Relaxed surfaces of AgY11ReNb3O28 (P1)

Miller indices refer to the conventional cell with roughly a = 7.5 Å, b = 10.5 Å, c = 7.4 Å, alpha = 90.0°, beta = 90.0°, gamma = 90.0°. A slab's termination, or an adsorbate's site, needn't be the most stable one. Unless it was free, the lattice is the bulk crystal's, which may come from another functional.

A (01-1) slab (2 Ag, 6 Nb, 56 O, 2 Re and 22 Y atoms), relaxed in r2SCAN with the first 38 atoms held:
88
Lattice="7.5885 0 0 -0.011 12.7221 0 0 0 26.7099" pbc="T T F"
O 0.009 2.01 11.052
O 3.787 8.354 11.167
O 1.551 11.813 11.24
O 6.217 11.926 11.328
Y 2.001 1.269 11.687
Y 5.604 1.323 11.791
Ag 0.019 4.291 11.823
Y 3.526 10.658 11.841
Nb 7.569 10.669 11.837
Re 3.79 4.381 11.923
Y 5.611 7.298 11.888
Y 1.98 7.343 12.002
O 6.211 9.402 12.346
O 1.551 9.509 12.427
O 3.8 0.217 12.515
O -0.003 6.57 12.617
O 2.49 3.426 12.813
O 5.093 3.505 12.888
O 3.796 5.883 12.961
O 0 11.182 13.749
O 1.343 1.018 13.85
O 6.039 1.045 14.009
O 3.788 10.638 14.132
O 5.298 7.562 14.234
O 2.483 7.702 14.317
O 0.015 4.205 14.45
Y 5.834 9.723 14.678
Y 1.74 9.785 14.783
Nb 0.031 0.083 14.887
Y 4.085 0.077 14.888
Y 7.312 6.432 14.883
Y 1.756 3.097 14.998
Nb 3.79 6.513 15.018
Y 5.844 3.163 15.1
O -0.001 8.664 15.311
O 2.51 5.177 15.426
O 5.32 5.317 15.528
O 3.803 2.235 15.651
O 7.568 6.802 7.627
O 1.502 9.443 7.918
O 5.272 3.201 7.972
O 5.994 9.467 8.051
O 3.738 6.453 8.268
O 0.064 0.002 8.396
O 2.433 3.434 8.402
O 2.939 0.671 8.516
Y 5.773 5.525 8.555
Nb 0.022 8.444 8.578
Y 1.716 5.592 8.748
Nb 3.818 2.281 8.809
Y 7.222 2.19 8.866
Y 1.75 11.461 8.895
Y 4.086 8.494 8.982
Y 5.907 11.586 9.111
O 7.504 4.377 9.174
O 5.41 1.088 9.539
O 3.82 10.737 9.618
O 6.009 7.46 9.724
O 1.239 7.538 9.884
O -0.003 10.152 9.966
O 5.042 4.969 10.743
O 3.69 2.636 10.769
O 2.46 5.155 10.905
O 6.016 11.851 15.764
O 1.315 11.91 15.946
O 7.472 1.786 16.09
O 3.782 7.003 16.85
O 5.036 9.439 16.915
O 2.488 9.494 16.987
O 0.074 6.267 17.148
O 1.661 3.275 17.258
O 3.706 12.647 17.264
Y 2.109 5.479 17.628
Ag 0.01 8.626 17.77
Y 3.481 2.133 17.85
Y 5.642 5.657 17.88
Y 5.605 11.536 17.915
Nb 0.036 2.124 18.037
Y 1.914 11.506 18.055
Re 3.791 8.735 18.165
O 6.101 1.07 18.345
O 3.959 4.322 18.251
O 6.897 3.764 18.467
O 7.536 10.818 18.473
O 1.504 1.1 18.739
O 2.507 7.695 18.853
O 5.132 7.725 18.856
O 3.803 10.256 19.137

A (01-1) slab (2 Ag, 6 Nb, 56 O, 2 Re and 22 Y atoms), relaxed in r2SCAN with the first 38 atoms held:
88
Lattice="7.5885 0 0 -0.011 12.7221 0 0 0 26.645" pbc="T T F"
O 3.788 10.638 10.999
O 5.298 7.562 11.1
O 2.483 7.702 11.184
O 0.015 4.205 11.317
Y 5.834 9.723 11.545
Y 1.74 9.785 11.65
Y 7.312 6.432 11.75
Nb 0.031 0.083 11.754
Y 4.085 0.077 11.755
Y 1.756 3.097 11.865
Nb 3.79 6.513 11.885
Y 5.844 3.163 11.967
O -0.001 8.664 12.178
O 2.51 5.177 12.293
O 5.32 5.317 12.395
O 3.803 2.235 12.518
O 6.025 11.826 12.636
O 1.32 11.857 12.801
O 0.007 1.701 12.896
O 5.068 9.353 13.749
O 3.789 7.01 13.759
O 2.481 9.438 13.827
O 0.009 6.305 14.018
O 3.786 12.648 14.133
O 1.562 3.385 14.206
O 6.228 3.498 14.294
Y 2 5.563 14.653
Y 3.536 2.23 14.807
Nb 7.579 2.241 14.803
Y 5.604 5.617 14.757
Ag 0.018 8.585 14.788
Re 3.79 8.675 14.889
Y 5.61 11.592 14.854
Y 1.979 11.637 14.968
O 6.222 0.974 15.312
O 1.561 1.081 15.393
O 3.8 4.511 15.48
O -0.004 10.864 15.583
O 3.814 2.671 7.61
O 5.138 5.16 7.813
O 2.496 5.211 7.863
O 1.521 11.781 7.916
O 7.568 2.098 8.217
O 6.801 9.163 8.277
O 6.153 11.895 8.304
O 3.917 8.541 8.386
Y 1.956 1.4 8.606
Re 3.801 4.213 8.591
Nb 0.029 10.776 8.63
Y 5.617 1.392 8.738
Ag 0.031 4.289 8.849
Y 5.589 7.197 8.811
Y 3.442 10.722 8.789
Y 2.138 7.323 9.041
O 3.734 0.233 9.412
O 1.636 9.606 9.398
O 0.054 6.603 9.505
O 2.488 3.378 9.722
O 5.064 3.456 9.796
O 3.804 5.875 9.893
O 7.463 11.107 10.581
O 1.345 0.954 10.724
O 6.036 1.025 10.901
O 2.471 7.739 15.767
O 3.678 10.281 15.933
O 5.065 7.955 15.967
O 0.021 2.728 16.701
O 1.248 5.369 16.785
O 6.007 5.43 16.946
O 3.842 2.135 17.041
O 5.381 11.768 17.108
Y 5.936 1.308 17.536
O 7.474 8.501 17.546
Y 4.084 4.387 17.662
Y 1.795 1.438 17.79
Y 7.238 10.67 17.772
Y 1.713 7.314 17.902
Nb 3.845 10.709 18.002
Nb 0.035 4.438 18.072
Y 5.77 7.322 18.137
O 2.355 9.604 18.141
O 0.111 0.125 18.195
O 3.722 6.442 18.401
O 3.108 12.328 18.482
O 6.007 3.411 18.6
O 1.528 3.445 18.736
O 5.237 9.728 18.808
O 7.575 6.071 19.041

A (011) slab (2 Ag, 6 Nb, 56 O, 2 Re and 22 Y atoms), relaxed in r2SCAN with the first 38 atoms held:
88
Lattice="7.5885 0 0 -0.0098 12.8794 0 0 0 26.6293" pbc="T T F"
O 3.79 2.136 11.141
O 6.016 11.576 11.131
O 7.576 8.477 11.167
O 1.311 11.429 11.213
Y 5.601 9.4 11.622
Y 1.97 9.307 11.701
Y 7.303 6.286 11.762
Nb 0.011 12.725 11.775
Y 4.065 12.723 11.77
Y 1.991 3.258 11.871
Nb 3.78 6.184 11.883
Y 5.594 3.176 11.957
O 1.333 1.128 12.329
O 6.029 0.987 12.405
O -0.001 4.097 12.37
O 3.777 10.422 12.391
O 5.288 7.264 12.625
O 2.473 7.229 12.784
O 3.78 4.569 12.955
O 7.576 12.163 13.675
O 6.202 9.642 13.762
O 1.541 9.6 13.888
O 7.578 6.597 14.015
O 3.783 12.693 14.059
O 2.48 2.883 14.276
O 5.083 2.838 14.376
Y 1.746 0.708 14.666
Y 5.833 0.633 14.762
Ag 0.009 4.099 14.778
Y 5.824 7.537 14.814
Y 3.516 10.523 14.79
Nb 7.559 10.531 14.798
Re 3.78 4.033 14.895
Y 1.73 7.457 14.906
O 5.059 5.33 15.171
O 2.472 5.284 15.276
O 0.005 1.584 15.539
O 3.778 8.348 15.505
O -0.003 3.78 7.653
O 6.128 1.075 7.793
O 2.416 7.46 7.851
O 4.508 9.662 7.904
O 1.585 1.058 7.993
O 3.778 4.087 8.278
O 7.476 10.746 8.359
Nb 7.56 2.09 8.526
O 4.919 7.111 8.54
Y 1.742 5.004 8.665
Re 3.651 8.365 8.703
Y 5.81 4.904 8.796
Ag 7.47 8.503 8.8
Y 5.863 12.019 8.811
Y 3.465 2.035 8.952
Y 1.635 11.811 9
O 2.442 9.627 9.415
O 0.005 6.072 9.456
O 3.765 12.619 9.515
O 1.532 3.012 9.717
O 6.258 2.906 9.81
O 7.568 0.392 9.904
O 3.87 8.052 10.592
O 2.476 5.418 10.754
O 5.324 5.285 10.957
O 1.553 11.468 15.684
O 6.25 11.376 15.878
O 0.113 8.801 15.95
O 3.782 3.557 16.636
O 2.537 0.981 16.797
O 5.301 0.909 16.934
O 5.941 7.251 17.076
O 7.52 4.166 17.169
O 3.834 10.631 17.162
Y 5.499 5.046 17.487
Y 7.253 1.922 17.644
Y 1.944 4.886 17.737
Y 4.133 8.385 17.698
Y 1.997 11.844 17.843
Nb 7.545 8.462 17.883
Y 5.584 11.783 17.984
Nb 3.754 1.784 18.107
O 3.669 6.196 18.089
O 0.768 6.834 18.237
O 1.356 9.617 18.273
O 0 12.707 18.347
O 5.316 2.919 18.566
O 6.032 9.415 18.603
O 2.33 2.914 18.717
O 3.777 0.118 19.012

A (001) slab (2 Ag, 6 Nb, 56 O, 2 Re and 22 Y atoms), relaxed in r2SCAN with the first 33 atoms held:
88
Lattice="7.5885 0 0 -0.0104 10.4033 0 0 0 28.8512" pbc="T T F"
O 1.551 3.784 11.59
O 5.309 8.973 11.646
Y 3.526 5.059 11.79
Nb 7.569 5.07 11.793
Y 7.302 10.255 11.776
O 5.298 1.148 11.913
Nb 3.779 10.241 11.933
O 1.551 6.347 11.98
O 2.483 1.212 12.062
O 6.217 6.387 12.117
O -0.001 1.409 13.432
Y 5.834 2.638 13.539
O -0.002 8.822 13.539
O 3.788 3.699 13.634
O 0 4.364 13.642
Y 1.99 7.849 13.619
Y 1.74 2.627 13.661
O 3.789 6.512 13.673
Y 5.593 7.832 13.735
O 3.779 9.545 13.743
O 5.068 1.046 15.108
O 2.481 1.069 15.221
O 1.332 6.378 15.224
O 6.028 6.307 15.369
Nb 0.02 5.012 15.516
Y 4.074 5.007 15.513
Ag 0.008 10.218 15.501
Re 3.779 10.232 15.635
O 6.025 3.702 15.656
O 1.32 3.63 15.808
O 2.479 8.936 15.796
O 5.082 8.957 15.903
Y 5.61 2.212 17.317
O 4.077 0.182 6.608
O 1.523 5.425 7.642
O 5.728 3.747 7.882
O 5.909 6.269 8.057
O 2.622 8.532 8.097
Re 3.532 10.057 8.133
O 2.023 0.687 8.208
Nb 7.376 4.943 8.196
Y 3.97 5.063 8.224
Ag 7.379 10.154 8.317
O 5.106 9.241 8.621
O 0.292 3.453 9.149
O 3.909 0.684 9.754
Y 5.752 2.416 9.79
O 3.71 3.626 9.827
O 0 5.895 9.933
Y 1.744 7.438 9.923
Y 1.942 2.171 9.991
O 3.784 6.392 9.998
Y 5.812 7.527 9.968
O 7.529 1.179 10.15
O 0.052 8.689 10.118
O 6.122 3.805 11.499
O 2.508 8.909 11.457
Y 1.749 7.366 17.32
O 3.804 0.442 17.365
Y 1.985 2.159 17.352
O 3.787 3.479 17.37
O 0.003 5.636 17.404
O 3.8 6.312 17.4
Y 5.859 7.382 17.429
O 7.572 1.189 17.528
O 0.034 8.605 17.651
O 6.201 3.662 18.918
O 2.546 8.8 18.936
O 1.509 3.678 18.989
O 5.313 8.917 19.081
Y 3.612 4.966 19.245
Y 7.377 10.185 19.274
O 5.281 1.072 19.427
Nb -0.006 5.002 19.368
O 1.548 6.233 19.43
O 2.317 1.026 19.477
O 6.124 6.263 19.507
Nb 3.778 10.18 19.497
Y 5.854 2.675 20.832
Y 2.064 7.826 20.839
Y 1.695 2.611 20.872
O 3.77 3.376 20.911
Y 5.527 7.799 20.931
O 7.542 1.337 21.017
O 3.781 6.516 21.008
O 0.005 8.558 20.984
O -0.003 4.244 21.139
O 3.771 9.458 21.238
